Relaxed point defects in MgCd4S5 (I-4)

Each is one defect in a periodic cell, named by the atoms that it adds and removes. Nearby atoms may have rearranged, and its site needn't be the most stable one. Unless it was free, the lattice is the bulk crystal's, which may come from another functional.

P in place of one S atom (Cd20Mg5PS24, charge +1), relaxed in r2SCAN+rVV10:
50
Lattice="0 9.1811 -5.8092 9.1811 0 -5.8092 -4.5906 -4.5906 -8.7137" pbc="T T T"
Cd 3.659 1.962 -17.542
S 1.717 1.018 -16.214
S 0.008 4.61 -16.028
S 5.449 2.766 -15.919
Cd 3.136 -0.693 -15.161
Cd 0.923 2.761 -14.532
Mg 4.621 4.463 -14.353
S 2.763 3.635 -13.05
S -2.81 5.464 -13.146
S 6.399 5.48 -13.067
S -0.839 1.783 -12.978
S 1.73 -1.405 -12.773
P 3.713 -0.439 -12.779
Cd 5.36 -1.959 -11.606
Mg 0.189 0.086 -11.561
Cd -1.866 3.69 -11.638
Cd 7.26 3.681 -11.556
Cd 1.808 5.478 -11.621
Cd 5.517 7.306 -11.555
Cd 1.958 -3.651 -11.518
Cd 3.495 1.744 -11.532
S -1.675 -0.975 -10.342
S 7.393 8.411 -10.274
S 5.377 2.763 -10.154
S -0.056 4.61 -10.136
S 3.659 6.367 -10.148
S 3.752 -2.957 -9.904
S 1.691 0.969 -9.895
Cd -2.363 1.015 -9.046
Cd 6.427 0.895 -8.846
Mg 4.544 4.575 -8.795
Cd -0.904 -2.778 -8.691
Cd 2.747 -1.003 -8.698
Cd -0.966 6.485 -8.702
Cd 2.749 8.227 -8.72
Cd 0.831 2.899 -8.542
S 8.355 1.722 -7.433
S 4.668 -0.049 -7.29
S 0.869 -1.812 -7.194
S 2.818 3.818 -7.248
S 0.874 7.423 -7.231
S -0.98 1.761 -7.127
Cd 3.363 1.681 -6.172
Mg -0.066 -0.077 -5.804
Cd 1.846 5.63 -5.747
S -1.882 -0.961 -4.488
S 1.789 0.828 -4.471
S -0.013 4.619 -4.371
Cd 0.997 2.746 -3.042
Mg 0.01 0.057 -0.058

P in place of one S atom (Cd20Mg5PS24, charge +3), loosely relaxed in r2SCAN+rVV10:
50
Lattice="0 9.1811 -5.8092 9.1811 0 -5.8092 -4.5906 -4.5906 -8.7137" pbc="T T T"
Cd 3.536 1.874 -17.311
S -0.079 4.569 -16.019
S 5.404 2.74 -15.934
Mg 4.557 4.591 -14.619
Cd 2.933 -1.239 -14.303
Mg -4.484 4.393 -14.297
Cd 0.709 3.139 -14.207
S 6.293 5.617 -13.266
S 2.831 3.77 -13.091
S 0.891 -1.84 -12.997
S 4.716 -0.021 -13.031
S -0.912 1.722 -12.976
S -2.735 5.469 -13.036
Cd 7.576 3.84 -12.284
Cd 3.282 1.629 -11.959
Cd 1.739 5.623 -11.657
Cd 5.498 7.441 -11.685
Cd 1.842 -3.71 -11.603
Mg -0.004 -0.097 -11.608
Cd -1.903 3.644 -11.56
Cd 5.58 -1.878 -11.514
S -1.84 -0.91 -10.297
S 3.683 -2.813 -10.157
S 1.765 0.829 -10.227
S -0.034 4.616 -10.179
S 3.589 6.6 -10.248
S 7.346 8.2 -10.16
S 8.445 4.174 -9.923
P 6.515 3.587 -9.204
Mg 4.347 4.831 -8.936
Cd -2.736 0.877 -8.809
Cd 0.929 2.739 -8.837
Cd -0.957 6.562 -8.844
Cd -0.985 -2.708 -8.747
Cd 2.776 -0.961 -8.722
Cd 2.57 8.377 -8.741
Cd 6.61 1.045 -8.579
S 2.871 3.615 -7.472
S 4.632 0.074 -7.383
S -0.853 1.724 -7.357
S 6.402 4.85 -7.446
S 0.842 -1.742 -7.303
S 0.838 7.306 -7.19
S 8.499 1.552 -6.986
Cd 2.274 5.612 -6.17
Mg 0.011 0.015 -5.858
Cd 3.745 1.828 -5.835
S 1.776 0.967 -4.515
S -1.786 -0.704 -4.412
Cd 0.903 2.559 -2.815

P in place of one S atom (Cd20Mg5PS24, atomic moments summing to 0.6 μB), relaxed in r2SCAN+rVV10:
50
Lattice="0 9.1811 -5.8092 9.1811 0 -5.8092 -4.5906 -4.5906 -8.7137" pbc="T T T"
Cd 3.671 1.87 -17.433
S 1.76 0.903 -16.077
S 5.503 2.83 -15.969
S -0.009 4.606 -15.98
Mg 4.579 -4.559 -14.529
Cd 2.723 -0.889 -14.548
Cd 0.932 2.741 -14.55
Mg 4.613 4.564 -14.526
S 0.848 -1.782 -13.054
P 4.587 -0.018 -13.143
S 2.844 3.632 -13.122
S 6.386 5.469 -13.127
S -2.848 5.574 -13.121
S -0.883 1.828 -13.034
Cd 1.833 -3.641 -11.651
Mg -0.004 0.016 -11.662
Cd -1.858 3.731 -11.665
Cd 1.872 5.487 -11.651
Cd 7.352 3.653 -11.638
Cd 5.525 7.33 -11.63
Cd 5.465 -1.785 -11.528
Cd 3.688 1.805 -11.546
S -1.769 -0.866 -10.256
S 1.763 0.871 -10.216
S 0.01 4.596 -10.186
S 7.393 8.311 -10.228
S 3.673 -2.84 -10.088
S 5.498 2.812 -10.112
S 3.7 6.382 -10.142
Cd -0.942 -2.708 -8.732
Cd 2.719 -0.937 -8.717
Cd -2.76 0.924 -8.733
Cd 6.446 0.913 -8.723
Cd 0.924 2.747 -8.716
Mg 4.574 4.601 -8.741
Cd -0.896 6.435 -8.692
Cd 2.736 8.262 -8.733
S 4.579 -0.005 -7.279
S 2.804 3.718 -7.329
S 0.877 -1.809 -7.21
S -0.866 1.78 -7.232
S 8.281 1.793 -7.229
S 0.896 7.418 -7.197
Mg -0.005 -0.006 -5.825
Cd 3.639 1.848 -5.825
Cd 1.861 5.522 -5.814
S -1.759 -0.897 -4.391
S 1.768 0.882 -4.418
S 0.005 4.597 -4.363
Cd 0.924 2.739 -2.899

P in place of one S atom (Cd20Mg5PS24, charge +2, atomic moments summing to 0.5 μB), relaxed in r2SCAN+rVV10:
50
Lattice="0 9.1811 -5.8092 9.1811 0 -5.8092 -4.5906 -4.5906 -8.7137" pbc="T T T"
Cd 3.692 1.906 -17.525
S 1.712 1.041 -16.169
S -0.013 4.634 -16.038
S 5.452 2.769 -15.916
Cd 2.753 -0.888 -15.156
Cd 0.869 2.809 -14.519
Mg 4.644 4.493 -14.38
S -2.779 5.445 -13.178
S 2.752 3.695 -13.103
S 6.411 5.49 -13.089
S -0.869 1.784 -13
S 1.777 -1.413 -12.697
P 3.666 -0.461 -12.65
Cd 5.43 -2.037 -11.621
Mg 0.142 0.134 -11.565
Cd 3.462 1.879 -11.554
Cd -1.863 3.687 -11.634
Cd 7.276 3.686 -11.596
Cd 1.813 5.511 -11.615
Cd 5.518 7.298 -11.578
Cd 2.007 -3.792 -11.478
S -1.67 -0.956 -10.337
S 7.41 8.35 -10.271
S 5.402 2.763 -10.175
S -0.042 4.608 -10.154
S 3.677 6.37 -10.15
S 3.759 -2.915 -9.927
S 1.724 0.961 -9.942
Cd -2.281 1.075 -9.069
Cd 6.429 0.897 -8.842
Mg 4.561 4.581 -8.811
Cd -0.876 -2.741 -8.692
Cd 2.768 -0.981 -8.666
Cd -0.957 6.483 -8.727
Cd 2.746 8.215 -8.731
Cd 0.891 2.914 -8.569
S 8.363 1.716 -7.373
S 4.679 -0.019 -7.268
S 0.874 7.41 -7.251
S 0.883 -1.783 -7.192
S 2.863 3.81 -7.247
S -0.916 1.787 -7.147
Cd 3.279 1.65 -6.164
Mg -0.067 -0.058 -5.802
Cd 1.824 5.607 -5.779
S -1.888 -0.943 -4.496
S 1.753 0.831 -4.424
S -0.013 4.596 -4.38
Cd 0.99 2.768 -3.01
Mg 0.024 0.004 -0.041

P in place of one S atom (Cd40Mg10PS49, charge -1), relaxed in r2SCAN+rVV10:
100
Lattice="-9.1811 -9.1811 -5.8092 -13.7717 4.5906 -2.9046 9.1811 0 -11.6183" pbc="T T T"
S -11.984 -3.738 -18.919
Cd -5.524 -7.34 -17.429
Cd -11.028 -5.517 -17.426
Cd -7.322 -3.666 -17.431
S -9.17 -4.598 -15.964
P -0.006 -4.602 -15.977
S -10.95 -0.92 -16.014
S -7.4 0.875 -16.025
S -3.736 -6.386 -15.941
S -14.642 -2.851 -15.899
S -5.464 -2.814 -15.925
Cd 0.884 -6.399 -14.563
Cd -0.887 -2.802 -14.565
Cd -2.72 -8.219 -14.536
Cd -8.241 -6.448 -14.505
Mg -13.771 -4.613 -14.499
Mg -4.57 -4.6 -14.527
Mg 4.575 -4.598 -14.518
Cd -10.097 -2.741 -14.503
Cd -6.437 -0.935 -14.531
Cd -2.739 0.933 -14.529
S -15.565 -5.497 -13.108
S -6.36 -5.476 -13.116
S -11.981 -3.724 -13.107
S -2.821 -3.692 -13.113
S -4.595 0.01 -13.065
S -6.379 3.72 -13.131
S -8.279 -1.794 -13.002
S 0.868 -1.773 -12.99
S -0.886 1.772 -13.008
Cd -1.84 -5.52 -11.673
Cd 1.857 -3.681 -11.666
Cd -5.504 -7.334 -11.612
Cd -11.028 -5.522 -11.592
Cd -16.522 -3.67 -11.627
Cd -7.313 -3.678 -11.604
Cd -12.846 -1.856 -11.615
Cd -3.668 -1.855 -11.618
Cd 5.514 -1.852 -11.619
Mg -9.18 -0.004 -11.619
Mg -0.003 -0.003 -11.604
Cd -5.514 1.878 -11.62
S -7.391 -8.294 -10.215
S -18.373 -4.59 -10.159
S 0.007 -4.601 -10.182
S -10.957 -0.899 -10.215
S -1.787 -0.89 -10.208
S -7.394 0.893 -10.229
S 1.778 0.878 -10.207
S -12.899 -6.391 -10.111
S -3.686 -6.376 -10.133
S -9.171 -4.595 -10.145
S -14.668 -2.806 -10.123
S -5.468 -2.802 -10.101
S 3.705 -2.82 -10.124
S -3.699 2.797 -10.103
Cd -8.252 -6.45 -8.667
Mg -13.79 -4.596 -8.725
Mg -4.571 -4.599 -8.729
Cd -0.91 -2.751 -8.719
Cd -19.326 -2.725 -8.703
Cd -10.099 -2.744 -8.667
Cd -15.635 -0.931 -8.708
Cd -6.454 -0.92 -8.717
Cd 2.748 -0.935 -8.726
Cd -11.916 0.904 -8.711
Cd -2.728 0.919 -8.705
Cd -8.266 2.732 -8.709
S -15.57 -5.482 -7.319
S -6.34 -5.471 -7.338
S -12.019 -3.721 -7.342
S -2.793 -3.716 -7.322
S -13.772 -0.017 -7.252
S -4.588 -0.007 -7.259
S 4.601 -0.002 -7.271
S -10.09 -7.416 -7.23
S -17.489 -1.792 -7.207
S -8.278 -1.775 -7.212
S 0.895 -1.795 -7.208
S -10.068 1.776 -7.202
S -0.874 1.782 -7.195
Mg -9.181 -9.16 -5.812
Cd -10.984 -5.481 -5.779
Cd -7.384 -3.72 -5.768
Cd -12.806 -1.878 -5.798
Cd -3.666 -1.873 -5.806
Mg -9.191 -0.024 -5.804
Mg 0.015 -0.009 -5.805
Cd -14.699 1.846 -5.803
Cd -5.532 1.828 -5.789
Cd -11.042 3.661 -5.809
S -10.974 -0.864 -4.391
S -1.774 -0.898 -4.423
S -7.411 0.86 -4.397
S -5.452 -2.819 -4.316
S -12.9 2.814 -4.303
Cd -6.474 -0.983 -2.913
Cd -2.743 0.899 -2.911
Cd -8.272 2.725 -2.904
S -4.613 -0.018 -1.467
